Relaxed surfaces of Pt5Cu2Si (Pbam)

Miller indices refer to the conventional cell with roughly a = 5.4 Å, b = 10.3 Å, c = 4.0 Å. A slab's termination, or an adsorbate's site, needn't be the most stable one. Unless it was free, the lattice is the bulk crystal's, which may come from another functional.

A (201) slab with H added as an adsorbate (16 Cu, 1 H, 40 Pt and 8 Si atoms), relaxed in RPBE with the first 32 atoms held:
65
Lattice="9.8394 0 0 0 10.4893 0 0 0 21.7916" pbc="T T F"
Cu 3.689 6.755 5.811
Cu 8.609 8.979 5.811
Pt 6.156 7.646 5.954
Pt 1.237 8.088 5.954
Pt 8.713 6.336 6.098
Pt 3.794 9.398 6.098
Si 1.596 0.021 6.427
Si 6.516 5.223 6.427
Pt 1.556 5.271 6.38
Pt 6.476 10.463 6.38
Pt 9.101 1.018 6.457
Cu 4.244 1.52 6.522
Pt 1.73 2.436 6.471
Pt 6.65 2.809 6.471
Cu 9.164 3.724 6.522
Pt 4.182 4.226 6.457
Cu 0.339 6.751 8.226
Pt 2.836 7.702 8.174
Pt 7.756 8.032 8.174
Cu 5.258 8.983 8.226
Pt 5.25 6.301 8.271
Pt 0.331 9.433 8.271
Si 7.872 0.009 8.38
Si 2.952 5.236 8.38
Pt 2.975 0.027 8.537
Pt 7.895 5.217 8.537
Cu 0.775 1.524 8.811
Pt 8.127 2.391 8.794
Pt 3.207 2.854 8.794
Cu 5.695 3.721 8.811
Pt 5.547 1.066 8.888
Pt 0.627 4.179 8.888
Pt 1.985 6.311 10.398
Pt 6.89 9.429 10.401
Cu 6.751 6.773 10.478
Pt 9.235 7.655 10.5
Pt 4.319 8.095 10.497
Cu 1.826 8.97 10.481
Pt 9.458 10.482 10.739
Pt 4.558 5.278 10.789
Si 9.46 5.27 10.878
Si 4.562 10.483 10.909
Pt 2.263 1.064 11.034
Pt 7.19 4.183 11.02
Cu 7.179 1.509 11.068
Pt 4.68 2.46 11.114
Pt 9.617 2.801 11.136
Cu 2.267 3.744 11.06
Pt 8.237 6.271 12.827
Cu 3.267 6.764 12.767
Pt 5.781 7.681 12.822
Pt 0.865 8.045 12.82
Cu 8.187 8.972 12.767
Pt 3.328 9.464 12.823
Pt 5.958 0.029 12.908
Pt 1.011 5.229 12.87
Si 5.92 5.258 12.88
Si 0.996 10.452 12.855
Pt 8.661 1.097 13.184
Pt 3.701 4.152 13.211
Pt 6.295 2.844 13.333
Pt 1.337 2.404 13.41
Cu 3.841 1.494 13.51
Cu 8.741 3.745 13.491
H 2.772 3.022 14.303

A (201) slab with H added as an adsorbate (16 Cu, 1 H, 40 Pt and 8 Si atoms), relaxed in RPBE with the first 32 atoms held:
65
Lattice="9.8394 0 0 0 10.4893 0 0 0 21.7916" pbc="T T F"
Cu 3.689 6.755 5.811
Cu 8.609 8.979 5.811
Pt 6.156 7.646 5.954
Pt 1.237 8.088 5.954
Pt 8.713 6.336 6.098
Pt 3.794 9.398 6.098
Si 1.596 0.021 6.427
Si 6.516 5.223 6.427
Pt 1.556 5.271 6.38
Pt 6.476 10.463 6.38
Pt 9.101 1.018 6.457
Cu 4.244 1.52 6.522
Pt 1.73 2.436 6.471
Pt 6.65 2.809 6.471
Cu 9.164 3.724 6.522
Pt 4.182 4.226 6.457
Cu 0.339 6.751 8.226
Pt 2.836 7.702 8.174
Pt 7.756 8.032 8.174
Cu 5.258 8.983 8.226
Pt 5.25 6.301 8.271
Pt 0.331 9.433 8.271
Si 7.872 0.009 8.38
Si 2.952 5.236 8.38
Pt 2.975 0.027 8.537
Pt 7.895 5.217 8.537
Cu 0.775 1.524 8.811
Pt 8.127 2.391 8.794
Pt 3.207 2.854 8.794
Cu 5.695 3.721 8.811
Pt 5.547 1.066 8.888
Pt 0.627 4.179 8.888
Pt 1.963 6.304 10.403
Pt 6.898 9.415 10.399
Cu 6.739 6.758 10.485
Pt 9.232 7.637 10.497
Pt 4.314 8.07 10.502
Cu 1.828 8.958 10.48
Pt 4.525 5.234 10.732
Pt 9.468 10.465 10.749
Si 9.472 5.251 10.904
Si 4.551 10.454 10.884
Pt 2.273 1.051 11.023
Pt 7.171 4.177 11.02
Cu 7.192 1.499 11.061
Pt 9.594 2.796 11.137
Cu 2.253 3.724 11.061
Pt 4.706 2.43 11.151
Si 5.898 5.271 12.845
Pt 8.247 6.245 12.823
Cu 3.273 6.743 12.768
Pt 5.789 7.677 12.827
Pt 0.87 8.026 12.816
Cu 8.193 8.947 12.77
Pt 3.332 9.45 12.828
Pt 5.954 0.016 12.878
Pt 1.029 5.187 12.904
Si 1.01 10.441 12.867
Pt 8.671 1.047 13.183
Pt 3.724 4.13 13.184
Pt 1.377 2.383 13.338
Pt 6.293 2.83 13.387
Cu 3.83 1.485 13.493
Cu 8.774 3.702 13.586
H 7.416 2.985 14.593

A (201) slab with H added as an adsorbate (16 Cu, 1 H, 40 Pt and 8 Si atoms), relaxed in RPBE with the first 32 atoms held:
65
Lattice="9.8394 0 0 0 10.4893 0 0 0 21.7916" pbc="T T F"
Cu 3.689 6.755 5.811
Cu 8.609 8.979 5.811
Pt 6.156 7.646 5.954
Pt 1.237 8.088 5.954
Pt 8.713 6.336 6.098
Pt 3.794 9.398 6.098
Si 1.596 0.021 6.427
Si 6.516 5.223 6.427
Pt 1.556 5.271 6.38
Pt 6.476 10.463 6.38
Pt 9.101 1.018 6.457
Cu 4.244 1.52 6.522
Pt 1.73 2.436 6.471
Pt 6.65 2.809 6.471
Cu 9.164 3.724 6.522
Pt 4.182 4.226 6.457
Cu 0.339 6.751 8.226
Pt 2.836 7.702 8.174
Pt 7.756 8.032 8.174
Cu 5.258 8.983 8.226
Pt 5.25 6.301 8.271
Pt 0.331 9.433 8.271
Si 7.872 0.009 8.38
Si 2.952 5.236 8.38
Pt 2.975 0.027 8.537
Pt 7.895 5.217 8.537
Cu 0.775 1.524 8.811
Pt 8.127 2.391 8.794
Pt 3.207 2.854 8.794
Cu 5.695 3.721 8.811
Pt 5.547 1.066 8.888
Pt 0.627 4.179 8.888
Pt 1.983 6.305 10.408
Pt 6.889 9.429 10.4
Cu 6.746 6.771 10.476
Pt 9.235 7.643 10.501
Pt 4.316 8.089 10.502
Cu 1.824 8.967 10.478
Pt 9.458 10.471 10.745
Pt 4.55 5.269 10.79
Si 4.57 0.005 10.909
Si 9.491 5.258 10.911
Pt 2.273 1.064 11.027
Pt 7.189 4.186 11.022
Cu 7.159 1.512 11.066
Pt 4.673 2.497 11.108
Pt 9.607 2.792 11.122
Cu 2.27 3.743 11.073
Pt 8.249 6.26 12.826
Cu 3.272 6.755 12.789
Pt 5.789 7.675 12.819
Pt 0.866 8.053 12.823
Cu 8.188 8.964 12.765
Pt 3.329 9.466 12.812
Pt 5.954 0.02 12.912
Pt 1.036 5.217 12.913
Si 5.906 5.258 12.878
Si 0.993 10.467 12.857
Pt 8.63 1.088 13.181
Pt 6.275 2.848 13.341
Pt 3.685 4.14 13.288
Pt 1.342 2.384 13.351
Cu 3.821 1.505 13.477
Cu 8.74 3.732 13.481
H 3.283 4.289 14.81

A (201) slab with S added as an adsorbate (16 Cu, 40 Pt, 1 S and 8 Si atoms), relaxed in RPBE with the first 32 atoms held:
65
Lattice="9.8394 0 0 0 10.4893 0 0 0 21.7916" pbc="T T F"
Cu 3.689 6.755 5.811
Cu 8.609 8.979 5.811
Pt 6.156 7.646 5.954
Pt 1.237 8.088 5.954
Pt 8.713 6.336 6.098
Pt 3.794 9.398 6.098
Si 1.596 0.021 6.427
Si 6.516 5.223 6.427
Pt 1.556 5.271 6.38
Pt 6.476 10.463 6.38
Pt 9.101 1.018 6.457
Cu 4.244 1.52 6.522
Pt 1.73 2.436 6.471
Pt 6.65 2.809 6.471
Cu 9.164 3.724 6.522
Pt 4.182 4.226 6.457
Cu 0.339 6.751 8.226
Pt 2.836 7.702 8.174
Pt 7.756 8.032 8.174
Cu 5.258 8.983 8.226
Pt 5.25 6.301 8.271
Pt 0.331 9.433 8.271
Si 7.872 0.009 8.38
Si 2.952 5.236 8.38
Pt 2.975 0.027 8.537
Pt 7.895 5.217 8.537
Cu 0.775 1.524 8.811
Pt 8.127 2.391 8.794
Pt 3.207 2.854 8.794
Cu 5.695 3.721 8.811
Pt 5.547 1.066 8.888
Pt 0.627 4.179 8.888
Pt 1.987 6.308 10.395
Pt 6.874 9.419 10.395
Cu 6.747 6.766 10.475
Pt 9.235 7.657 10.498
Pt 4.315 8.084 10.491
Cu 1.816 8.971 10.481
Pt 9.426 0.002 10.713
Pt 4.555 5.261 10.787
Si 9.46 5.268 10.866
Si 4.529 10.485 10.893
Pt 2.221 1.071 11.045
Cu 7.15 1.514 11.044
Pt 7.201 4.179 11.014
Pt 9.63 2.793 11.144
Cu 2.286 3.738 11.089
Pt 4.651 2.436 11.169
Pt 1.01 5.236 12.849
Pt 8.243 6.271 12.82
Cu 3.28 6.78 12.756
Pt 5.793 7.695 12.81
Pt 0.868 8.03 12.829
Cu 8.199 8.959 12.764
Pt 3.317 9.465 12.803
Si 0.933 10.422 12.828
Pt 5.966 0.007 12.879
Si 5.945 5.275 12.869
Pt 8.591 1.089 13.158
Pt 6.319 2.862 13.337
Pt 3.755 4.224 13.254
Pt 1.259 2.326 13.443
Cu 8.75 3.744 13.49
Cu 3.975 1.441 13.689
S 2.887 2.922 14.967

A (201) slab with S added as an adsorbate (16 Cu, 40 Pt, 1 S and 8 Si atoms), relaxed in RPBE with the first 32 atoms held:
65
Lattice="9.8394 0 0 0 10.4893 0 0 0 21.7916" pbc="T T F"
Cu 3.689 6.755 5.811
Cu 8.609 8.979 5.811
Pt 6.156 7.646 5.954
Pt 1.237 8.088 5.954
Pt 8.713 6.336 6.098
Pt 3.794 9.398 6.098
Si 1.596 0.021 6.427
Si 6.516 5.223 6.427
Pt 1.556 5.271 6.38
Pt 6.476 10.463 6.38
Pt 9.101 1.018 6.457
Cu 4.244 1.52 6.522
Pt 1.73 2.436 6.471
Pt 6.65 2.809 6.471
Cu 9.164 3.724 6.522
Pt 4.182 4.226 6.457
Cu 0.339 6.751 8.226
Pt 2.836 7.702 8.174
Pt 7.756 8.032 8.174
Cu 5.258 8.983 8.226
Pt 5.25 6.301 8.271
Pt 0.331 9.433 8.271
Si 7.872 0.009 8.38
Si 2.952 5.236 8.38
Pt 2.975 0.027 8.537
Pt 7.895 5.217 8.537
Cu 0.775 1.524 8.811
Pt 8.127 2.391 8.794
Pt 3.207 2.854 8.794
Cu 5.695 3.721 8.811
Pt 5.547 1.066 8.888
Pt 0.627 4.179 8.888
Pt 1.937 6.299 10.421
Pt 6.879 9.424 10.401
Cu 6.749 6.766 10.472
Pt 9.23 7.669 10.492
Pt 4.316 8.081 10.488
Cu 1.824 8.963 10.476
Pt 9.437 0.001 10.726
Pt 4.556 5.254 10.784
Si 9.471 5.27 10.879
Si 4.549 10.487 10.893
Pt 2.219 1.057 11.043
Cu 7.166 1.511 11.049
Pt 7.211 4.178 11.012
Pt 4.676 2.469 11.117
Pt 9.641 2.803 11.141
Cu 2.28 3.736 11.094
Cu 3.315 6.805 12.737
Pt 8.27 6.264 12.806
Pt 5.815 7.684 12.812
Pt 0.876 8.037 12.821
Cu 8.201 8.966 12.765
Pt 3.349 9.473 12.801
Si 0.961 10.396 12.85
Pt 5.964 0.031 12.895
Si 5.956 5.271 12.87
Pt 1.093 5.281 12.968
Pt 8.605 1.082 13.165
Pt 6.309 2.859 13.326
Pt 3.757 4.182 13.267
Cu 3.86 1.506 13.477
Pt 1.325 2.263 13.454
Cu 8.757 3.732 13.477
S 1.973 4.064 14.788

A (201) slab with S added as an adsorbate (16 Cu, 40 Pt, 1 S and 8 Si atoms), relaxed in RPBE with the first 32 atoms held:
65
Lattice="9.8394 0 0 0 10.4893 0 0 0 21.7916" pbc="T T F"
Cu 3.689 6.755 5.811
Cu 8.609 8.979 5.811
Pt 6.156 7.646 5.954
Pt 1.237 8.088 5.954
Pt 8.713 6.336 6.098
Pt 3.794 9.398 6.098
Si 1.596 0.021 6.427
Si 6.516 5.223 6.427
Pt 1.556 5.271 6.38
Pt 6.476 10.463 6.38
Pt 9.101 1.018 6.457
Cu 4.244 1.52 6.522
Pt 1.73 2.436 6.471
Pt 6.65 2.809 6.471
Cu 9.164 3.724 6.522
Pt 4.182 4.226 6.457
Cu 0.339 6.751 8.226
Pt 2.836 7.702 8.174
Pt 7.756 8.032 8.174
Cu 5.258 8.983 8.226
Pt 5.25 6.301 8.271
Pt 0.331 9.433 8.271
Si 7.872 0.009 8.38
Si 2.952 5.236 8.38
Pt 2.975 0.027 8.537
Pt 7.895 5.217 8.537
Cu 0.775 1.524 8.811
Pt 8.127 2.391 8.794
Pt 3.207 2.854 8.794
Cu 5.695 3.721 8.811
Pt 5.547 1.066 8.888
Pt 0.627 4.179 8.888
Pt 1.952 6.282 10.414
Pt 6.901 9.417 10.407
Cu 6.744 6.765 10.479
Pt 4.312 8.074 10.481
Cu 1.824 8.951 10.506
Pt 9.252 7.609 10.551
Pt 4.525 5.252 10.737
Pt 9.476 10.451 10.757
Si 9.488 5.233 10.894
Si 4.59 10.473 10.886
Pt 2.274 1.059 11.009
Pt 7.19 4.204 11.034
Cu 7.187 1.517 11.06
Pt 4.683 2.451 11.115
Pt 9.612 2.784 11.121
Cu 2.236 3.745 11.078
Cu 3.298 6.749 12.74
Cu 8.183 8.952 12.742
Pt 5.773 7.682 12.808
Pt 3.401 9.481 12.782
Pt 5.992 0.03 12.907
Si 1.021 0.058 12.885
Si 5.832 5.25 12.871
Pt 8.16 6.179 12.887
Pt 1.062 5.183 13.015
Pt 0.964 8.173 12.958
Pt 8.633 1.07 13.191
Pt 3.692 4.123 13.202
Pt 6.251 2.831 13.334
Pt 1.384 2.395 13.353
Cu 3.843 1.496 13.496
Cu 8.726 3.651 13.493
S 9.816 6.697 14.435

A (201) slab (16 Cu, 40 Pt and 8 Si atoms), relaxed in RPBE with the first 32 atoms held:
64
Lattice="9.8394 0 0 0 10.4893 0 0 0 21.7916" pbc="T T F"
Cu 3.689 6.755 5.811
Cu 8.609 8.979 5.811
Pt 6.156 7.646 5.954
Pt 1.237 8.088 5.954
Pt 8.713 6.336 6.098
Pt 3.794 9.398 6.098
Si 1.596 0.021 6.427
Si 6.516 5.223 6.427
Pt 1.556 5.271 6.38
Pt 6.476 10.463 6.38
Pt 9.101 1.018 6.457
Cu 4.244 1.52 6.522
Pt 1.73 2.436 6.471
Pt 6.65 2.809 6.471
Cu 9.164 3.724 6.522
Pt 4.182 4.226 6.457
Cu 0.339 6.751 8.226
Pt 2.836 7.702 8.174
Pt 7.756 8.032 8.174
Cu 5.258 8.983 8.226
Pt 5.25 6.301 8.271
Pt 0.331 9.433 8.271
Si 7.872 0.009 8.38
Si 2.952 5.236 8.38
Pt 2.975 0.027 8.537
Pt 7.895 5.217 8.537
Cu 0.775 1.524 8.811
Pt 8.127 2.391 8.794
Pt 3.207 2.854 8.794
Cu 5.695 3.721 8.811
Pt 5.547 1.066 8.888
Pt 0.627 4.179 8.888
Pt 1.973 6.312 10.404
Pt 6.893 9.418 10.405
Cu 6.746 6.764 10.481
Pt 9.234 7.641 10.502
Pt 4.315 8.091 10.502
Cu 1.827 8.967 10.479
Pt 4.542 5.265 10.752
Pt 9.461 10.465 10.755
Si 9.475 5.256 10.899
Si 4.556 10.476 10.897
Pt 2.264 1.059 11.024
Pt 7.184 4.182 11.021
Cu 7.178 1.502 11.063
Pt 4.683 2.451 11.121
Pt 9.604 2.791 11.119
Cu 2.26 3.74 11.064
Pt 8.257 6.262 12.829
Cu 3.272 6.765 12.774
Pt 5.789 7.674 12.821
Pt 0.869 8.057 12.821
Cu 8.19 8.966 12.776
Pt 3.337 9.47 12.829
Pt 5.957 0.022 12.903
Pt 1.039 5.219 12.901
Si 5.921 5.262 12.866
Si 1.002 10.468 12.869
Pt 8.642 1.09 13.19
Pt 3.722 4.15 13.19
Pt 1.359 2.399 13.34
Pt 6.279 2.838 13.338
Cu 3.826 1.507 13.483
Cu 8.745 3.731 13.476
